Relaxed surfaces of Ga7N6 (P3m1)

Miller indices refer to the conventional cell with roughly a = 3.2 Å, c = 18.0 Å. A slab's termination, or an adsorbate's site, needn't be the most stable one. Unless it was free, the lattice is the bulk crystal's, which may come from another functional.

A (0001) slab (7 Ga and 6 N atoms), relaxed in r2SCAN with the first 6 atoms held:
13
Lattice="3.1737 0 0 -1.5869 2.7485 0 0 0 29.5261" pbc="T T F"
N 0 1.832 11.508
Ga 0 0 12.151
N 0 0 14.103
Ga 0 1.832 14.747
N 0 1.832 16.699
Ga 0 0 17.343
Ga 0 0 6.919
N 0 0 8.922
Ga 0 1.832 9.547
N 0 0 19.305
Ga 0 1.832 19.939
N 0 1.832 21.923
Ga 0 0 22.585

A (0001) slab (21 Ga and 18 N atoms), relaxed in r2SCAN with the first 18 atoms held:
39
Lattice="5.4971 0 0 2.7485 4.7606 0 0 0 29.5261" pbc="T T F"
N 1.832 0 11.508
N 4.581 1.587 11.508
N 1.832 3.174 11.508
Ga 0 0 12.151
Ga 2.749 1.587 12.151
Ga 5.497 3.174 12.151
N 0 0 14.103
N 2.749 1.587 14.103
N 5.497 3.174 14.103
Ga 1.832 0 14.747
Ga 4.581 1.587 14.747
Ga 1.832 3.174 14.747
N 1.832 0 16.699
N 4.581 1.587 16.699
N 1.832 3.174 16.699
Ga 0 0 17.343
Ga 2.749 1.587 17.343
Ga 5.497 3.174 17.343
Ga 0 0 6.912
Ga 2.749 1.587 6.909
Ga 5.497 3.174 6.909
N 0 0 8.927
N 2.749 1.587 8.927
N 5.497 3.174 8.927
Ga 1.833 0 9.537
Ga 4.581 1.587 9.537
Ga 1.832 3.174 9.537
N 0 0 19.299
N 2.749 1.587 19.325
N 5.497 3.174 19.325
Ga 1.807 0 19.94
Ga 4.593 1.565 19.94
Ga 1.845 3.195 19.94
N 1.816 0 21.935
N 4.589 1.572 21.935
N 1.841 3.188 21.935
Ga 2.749 1.587 22.268
Ga 5.497 3.174 22.268
Ga 0 0 23.095
